Relaxed structures from a DFT study of SiH2Me2 adsorbed on α-cristobalite SiO2(101) with 4.9 single silanols per nm²

They can include metastable forms and reference structures, such as a clean host or a free molecule. Learned potentials proposed many of the starting structures, and made any amorphous part.

A slab (C2H24O64Si33), relaxed in r2SCAN+rVV10 with the first 40 atoms held:
123
Lattice="12.8567 0 0 -2.0524 12.6918 0 0 0 29" pbc="T T F"
H 7.08 2.814 5
H 3.353 5.987 5
H -0.375 9.16 5
H 8.755 12.333 5
H 1.73 0.184 5.474
H 10.859 3.357 5.474
H 7.132 6.53 5.474
H 3.405 9.703 5.474
O 5.86 1.102 6.332
O 2.133 4.275 6.332
O 11.262 7.448 6.332
O 7.535 10.621 6.332
Si 6.589 2.542 6.355
Si 2.862 5.715 6.355
Si -0.866 8.888 6.355
Si 8.264 12.061 6.355
Si 2.254 0.294 6.843
O 9.267 0.518 6.773
Si 11.383 3.467 6.843
O 5.539 3.691 6.773
Si 7.656 6.64 6.843
O 1.812 6.864 6.773
Si 3.929 9.813 6.843
O 10.941 10.037 6.773
O 0 2.816 6.898
O 9.129 5.989 6.898
O 5.402 9.162 6.898
O 1.675 12.335 6.898
Si 5.232 0.017 7.345
O 2.383 1.84 7.29
Si 1.505 3.19 7.345
O 11.512 5.013 7.29
Si 10.634 6.363 7.345
O 7.785 8.186 7.29
Si 6.907 9.536 7.345
O 4.058 11.358 7.29
O 7.806 2.577 7.414
O 4.078 5.75 7.414
O 0.351 8.923 7.414
O 9.48 12.096 7.414
Si 10.775 11.238 7.849
Si 9.107 1.72 7.852
O 10.408 2.676 7.863
Si 5.378 4.892 7.855
O 6.68 5.846 7.863
Si 1.65 8.067 7.853
O 2.954 9.019 7.865
O -0.773 12.187 7.866
O 5.26 0.624 8.84
O 1.537 3.828 8.824
O 10.667 7.002 8.824
O 6.924 10.173 8.826
O 10.529 10.667 9.339
O 8.929 1.152 9.352
O 5.184 4.327 9.357
O 1.45 7.52 9.362
O 0.125 2.108 10.218
O 9.198 5.323 10.209
O 5.479 8.5 10.242
Si 4.617 0.376 10.296
Si 0.876 3.543 10.262
Si 9.991 6.735 10.258
Si 6.264 9.921 10.272
O 1.756 11.661 10.284
O 3.602 1.593 10.618
O -0.173 4.722 10.604
O 8.974 7.937 10.603
O 5.249 11.123 10.623
Si 9.407 1.362 10.887
Si 5.659 4.526 10.895
Si 1.913 7.687 10.904
Si 11.04 10.835 10.864
O -0.347 10.188 11.004
O 10.882 0.754 11.127
O 7.135 3.921 11.128
O 3.394 7.096 11.129
O 9.523 2.929 11.269
O 5.766 6.089 11.289
O -1.672 12.389 11.283
O 5.772 0.386 11.424
Si 12.435 1.095 11.369
O 2.033 3.575 11.391
Si 8.681 4.3 11.362
O 11.148 6.725 11.39
Si 4.94 7.473 11.379
O 1.993 9.234 11.378
O 7.432 9.924 11.389
Si 1.164 10.624 11.376
Si -0.394 5.852 11.743
O 8.355 0.59 11.829
Si 3.357 2.718 11.757
O 4.617 3.729 11.842
O 0.878 6.846 11.822
Si 8.742 9.054 11.755
O 10.017 10.047 11.838
Si 5.064 12.243 11.789
O -0.187 1.807 12.819
O 8.9 5.015 12.814
O 5.118 8.174 12.841
O 1.283 11.396 12.802
H 0.719 1.762 13.159
O 3.007 1.998 13.175
H 9.793 4.943 13.177
O -0.72 5.132 13.17
H 6.017 8.198 13.195
O 8.405 8.323 13.169
H -0.537 8.669 13.243
O 4.938 11.547 13.24
H 3.4 1.131 13.33
H -0.416 4.222 13.276
H 8.708 7.414 13.277
H 4.763 10.601 13.269
H 1.285 10.879 13.62
H 2.516 7.507 13.975
C -0.738 8.567 14.311
H -1.205 7.591 14.465
H -1.464 9.334 14.588
H 1.611 6.381 14.986
C 2.074 7.37 14.962
H 1.447 10.032 15.107
Si 0.814 8.689 15.341
H 2.885 7.386 15.693
H 0.459 8.673 16.784

A slab (C2H24O64Si33), relaxed in r2SCAN+rVV10 with the first 40 atoms held:
123
Lattice="12.8567 0 0 -2.0524 12.6918 0 0 0 29" pbc="T T F"
H 7.08 2.814 5
H 3.353 5.987 5
H -0.375 9.16 5
H 8.755 12.333 5
H 1.73 0.184 5.474
H 10.859 3.357 5.474
H 7.132 6.53 5.474
H 3.405 9.703 5.474
O 5.86 1.102 6.332
O 2.133 4.275 6.332
O 11.262 7.448 6.332
O 7.535 10.621 6.332
Si 6.589 2.542 6.355
Si 2.862 5.715 6.355
Si -0.866 8.888 6.355
Si 8.264 12.061 6.355
Si 2.254 0.294 6.843
O 9.267 0.518 6.773
Si 11.383 3.467 6.843
O 5.539 3.691 6.773
Si 7.656 6.64 6.843
O 1.812 6.864 6.773
Si 3.929 9.813 6.843
O 10.941 10.037 6.773
O 0 2.816 6.898
O 9.129 5.989 6.898
O 5.402 9.162 6.898
O 1.675 12.335 6.898
Si 5.232 0.017 7.345
O 2.383 1.84 7.29
Si 1.505 3.19 7.345
O 11.512 5.013 7.29
Si 10.634 6.363 7.345
O 7.785 8.186 7.29
Si 6.907 9.536 7.345
O 4.058 11.358 7.29
O 7.806 2.577 7.414
O 4.078 5.75 7.414
O 0.351 8.923 7.414
O 9.48 12.096 7.414
Si 9.108 1.72 7.85
O 10.408 2.677 7.863
Si 5.378 4.891 7.852
O 6.679 5.848 7.863
Si 1.65 8.064 7.853
O 2.952 9.02 7.864
Si 10.78 11.238 7.853
O -0.775 12.194 7.864
O 5.248 0.655 8.825
O 1.524 3.836 8.822
O 10.655 7.01 8.821
O 6.899 10.174 8.828
O 5.191 4.299 9.344
O 1.456 7.487 9.35
O 8.938 1.149 9.352
O 10.59 10.665 9.352
O 0.057 2.187 10.239
O 9.163 5.377 10.231
O 1.719 11.701 10.245
Si 4.562 0.422 10.261
Si 0.844 3.603 10.26
Si 9.969 6.782 10.258
O 5.433 8.553 10.287
Si 6.235 9.96 10.283
O 3.549 1.64 10.581
O -0.172 4.813 10.589
O 8.966 8.002 10.586
O 5.248 11.191 10.629
Si 9.396 1.393 10.886
Si 5.656 4.531 10.879
Si 1.924 7.701 10.887
Si 11.058 10.882 10.888
O 7.127 3.924 11.146
O 3.388 7.081 11.141
O -0.331 10.271 11.147
O 10.857 0.776 11.182
O 9.523 2.964 11.235
O 5.773 6.102 11.217
O 2.044 9.27 11.25
O -1.68 12.451 11.252
O 5.711 0.447 11.399
Si 12.413 1.144 11.381
O 2.001 3.623 11.391
Si 8.67 4.327 11.37
O 11.123 6.789 11.392
Si 4.932 7.47 11.395
O 7.411 9.969 11.392
Si 1.217 10.648 11.38
Si 3.325 2.758 11.734
Si -0.408 5.93 11.741
Si 8.732 9.11 11.747
O 8.319 0.646 11.829
O 4.598 3.751 11.827
O 0.86 6.928 11.833
O 9.999 10.112 11.838
Si 5.007 12.326 11.764
O -0.185 1.817 12.845
O 8.902 5.008 12.834
O 1.449 11.322 12.846
O 5.134 8.075 12.885
O 2.967 2.03 13.148
H 0.732 1.797 13.154
H 9.806 4.958 13.175
O -0.761 5.203 13.155
H 6.041 8.139 13.209
O 8.407 8.374 13.163
H 2.336 11.23 13.216
O 4.676 11.676 13.215
H 3.384 1.182 13.334
H -0.345 4.355 13.341
H 8.745 7.479 13.287
H 5.383 11.193 13.656
H 7.383 11.273 13.821
H 10.292 1.534 14.021
H 10.338 11.952 14.115
H 8.7 1.323 14.766
C 9.764 1.105 14.874
H 10.005 10.468 15.01
C 9.844 11.547 15
Si 8.026 11.96 14.984
H 10.124 1.607 15.775
H 10.329 11.974 15.881
H 7.363 11.409 16.2

A slab (C2H24O64Si33), relaxed in r2SCAN+rVV10 with the first 40 atoms held:
123
Lattice="12.8567 0 0 -2.0524 12.6918 0 0 0 29" pbc="T T F"
H 7.08 2.814 5
H 3.353 5.987 5
H -0.375 9.16 5
H 8.755 12.333 5
H 1.73 0.184 5.474
H 10.859 3.357 5.474
H 7.132 6.53 5.474
H 3.405 9.703 5.474
O 5.86 1.102 6.332
O 2.133 4.275 6.332
O 11.262 7.448 6.332
O 7.535 10.621 6.332
Si 6.589 2.542 6.355
Si 2.862 5.715 6.355
Si -0.866 8.888 6.355
Si 8.264 12.061 6.355
Si 2.254 0.294 6.843
O 9.267 0.518 6.773
Si 11.383 3.467 6.843
O 5.539 3.691 6.773
Si 7.656 6.64 6.843
O 1.812 6.864 6.773
Si 3.929 9.813 6.843
O 10.941 10.037 6.773
O 0 2.816 6.898
O 9.129 5.989 6.898
O 5.402 9.162 6.898
O 1.675 12.335 6.898
Si 5.232 0.017 7.345
O 2.383 1.84 7.29
Si 1.505 3.19 7.345
O 11.512 5.013 7.29
Si 10.634 6.363 7.345
O 7.785 8.186 7.29
Si 6.907 9.536 7.345
O 4.058 11.358 7.29
O 7.806 2.577 7.414
O 4.078 5.75 7.414
O 0.351 8.923 7.414
O 9.48 12.096 7.414
Si 9.104 1.718 7.853
O 10.407 2.673 7.864
Si 5.379 4.892 7.853
O 6.68 5.849 7.864
Si 1.651 8.066 7.852
O 2.953 9.021 7.863
Si 10.78 11.237 7.853
O -0.775 12.194 7.863
O 5.261 0.663 8.82
O 1.504 3.82 8.834
O 10.65 7.01 8.82
O 6.926 10.178 8.824
O 8.899 1.14 9.346
O 10.591 10.654 9.347
O 5.195 4.322 9.354
O 1.467 7.5 9.355
O 9.202 5.346 10.243
O 5.469 8.519 10.245
O 1.724 11.703 10.218
Si 4.573 0.421 10.252
O 0.051 2.193 10.297
Si 0.848 3.602 10.291
Si 9.975 6.769 10.26
Si 6.251 9.938 10.264
O 3.558 1.634 10.574
O -0.143 4.828 10.638
O 8.952 7.975 10.588
O 5.23 11.146 10.592
Si 9.376 1.346 10.881
Si 5.668 4.532 10.89
Si 1.938 7.729 10.889
Si 11.058 10.875 10.884
O 10.841 0.719 11.112
O 7.14 3.932 11.145
O -0.325 10.271 11.141
O 9.506 2.912 11.249
O 3.403 7.113 11.155
O -1.683 12.442 11.243
O 5.771 6.097 11.273
O 2.061 9.296 11.256
O 5.724 0.434 11.389
Si 12.377 1.116 11.396
O 2.025 3.613 11.406
Si 8.691 4.298 11.38
O 11.136 6.808 11.383
Si 4.953 7.482 11.388
O 7.409 9.963 11.393
Si 1.218 10.668 11.366
Si 3.345 2.74 11.739
Si 8.73 9.096 11.74
Si 4.996 12.266 11.741
O 8.316 0.573 11.831
O 4.616 3.738 11.83
Si -0.394 5.967 11.767
O 0.88 6.963 11.844
O 10.005 10.087 11.829
O 8.931 4.973 12.843
O 5.19 8.168 12.848
O 1.449 11.373 12.821
O 12.526 1.732 12.888
H 3.316 1.073 13.235
H 0.56 1.841 13.241
O 3.051 1.998 13.158
H 9.834 4.918 13.187
O -0.772 5.318 13.205
H 6.099 8.129 13.178
O 8.377 8.371 13.156
H 2.354 11.326 13.162
O 4.641 11.54 13.156
H 8.79 7.521 13.34
H 5.028 10.673 13.322
H -0.168 4.691 13.628
H 3.751 5.049 13.865
H 2.501 6.297 13.866
H 1.036 3.76 14.491
C 3.066 5.613 14.501
H 3.668 6.215 15.185
Si 1.935 4.48 15.454
H 3.504 2.619 15.814
H 1.027 5.277 16.323
C 2.856 3.212 16.46
H 2.172 2.536 16.975
H 3.477 3.699 17.215

A slab (C2H24O64Si33), relaxed in r2SCAN+rVV10 with the first 40 atoms held:
123
Lattice="12.8567 0 0 -2.0524 12.6918 0 0 0 29" pbc="T T F"
H 7.08 2.814 5
H 3.353 5.987 5
H -0.375 9.16 5
H 8.755 12.333 5
H 1.73 0.184 5.474
H 10.859 3.357 5.474
H 7.132 6.53 5.474
H 3.405 9.703 5.474
O 5.86 1.102 6.332
O 2.133 4.275 6.332
O 11.262 7.448 6.332
O 7.535 10.621 6.332
Si 6.589 2.542 6.355
Si 2.862 5.715 6.355
Si -0.866 8.888 6.355
Si 8.264 12.061 6.355
Si 2.254 0.294 6.843
O 9.267 0.518 6.773
Si 11.383 3.467 6.843
O 5.539 3.691 6.773
Si 7.656 6.64 6.843
O 1.812 6.864 6.773
Si 3.929 9.813 6.843
O 10.941 10.037 6.773
O 0 2.816 6.898
O 9.129 5.989 6.898
O 5.402 9.162 6.898
O 1.675 12.335 6.898
Si 5.232 0.017 7.345
O 2.383 1.84 7.29
Si 1.505 3.19 7.345
O 11.512 5.013 7.29
Si 10.634 6.363 7.345
O 7.785 8.186 7.29
Si 6.907 9.536 7.345
O 4.058 11.358 7.29
O 7.806 2.577 7.414
O 4.078 5.75 7.414
O 0.351 8.923 7.414
O 9.48 12.096 7.414
Si 10.775 11.238 7.849
Si 9.107 1.72 7.852
O 10.408 2.676 7.863
Si 5.378 4.892 7.855
O 6.68 5.846 7.863
Si 1.65 8.067 7.854
O 2.954 9.019 7.865
O -0.773 12.187 7.866
O 5.26 0.623 8.84
O 1.537 3.828 8.824
O 10.667 7.002 8.824
O 6.925 10.173 8.826
O 10.53 10.667 9.339
O 8.929 1.152 9.352
O 5.184 4.327 9.357
O 1.45 7.52 9.363
O 0.125 2.108 10.217
O 9.198 5.323 10.209
O 5.479 8.501 10.241
Si 4.618 0.376 10.297
Si 0.876 3.543 10.262
Si 9.991 6.735 10.258
Si 6.264 9.921 10.271
O 1.757 11.66 10.285
O 3.603 1.593 10.618
O -0.173 4.722 10.604
O 8.974 7.937 10.603
O 5.249 11.123 10.622
Si 9.407 1.362 10.886
Si 5.659 4.526 10.895
Si 1.913 7.687 10.905
Si 11.04 10.836 10.864
O -0.347 10.188 11.006
O 10.882 0.754 11.127
O 7.135 3.921 11.128
O 3.395 7.097 11.128
O 9.523 2.929 11.269
O 5.766 6.089 11.289
O -1.671 12.389 11.282
O 5.772 0.386 11.425
Si 12.435 1.096 11.369
O 2.033 3.575 11.391
Si 8.681 4.3 11.362
O 11.148 6.724 11.39
Si 4.94 7.473 11.379
O 1.993 9.234 11.379
O 7.431 9.924 11.389
Si 1.164 10.624 11.378
Si -0.394 5.852 11.743
O 8.356 0.589 11.829
Si 3.358 2.718 11.757
O 4.617 3.729 11.842
O 0.878 6.846 11.823
Si 8.742 9.054 11.755
O 10.016 10.048 11.838
Si 5.065 12.243 11.789
O -0.187 1.807 12.819
O 8.901 5.014 12.814
O 5.119 8.175 12.84
O 1.284 11.398 12.802
H 0.719 1.762 13.159
O 3.008 1.998 13.175
H 9.794 4.943 13.177
O -0.72 5.131 13.169
H 6.019 8.199 13.194
O 8.405 8.324 13.169
H -0.555 8.677 13.242
O 4.939 11.546 13.24
H 3.402 1.132 13.331
H -0.418 4.221 13.274
H 8.711 7.417 13.28
H 4.764 10.6 13.268
H 1.264 10.887 13.624
H 2.53 7.611 13.968
C -0.759 8.558 14.308
H -1.201 7.568 14.447
H 11.35 9.302 14.59
H 1.653 6.433 14.943
C 2.085 7.436 14.948
H 1.375 10.074 15.142
Si 0.783 8.707 15.347
H 2.89 7.459 15.685
H 0.422 8.653 16.788
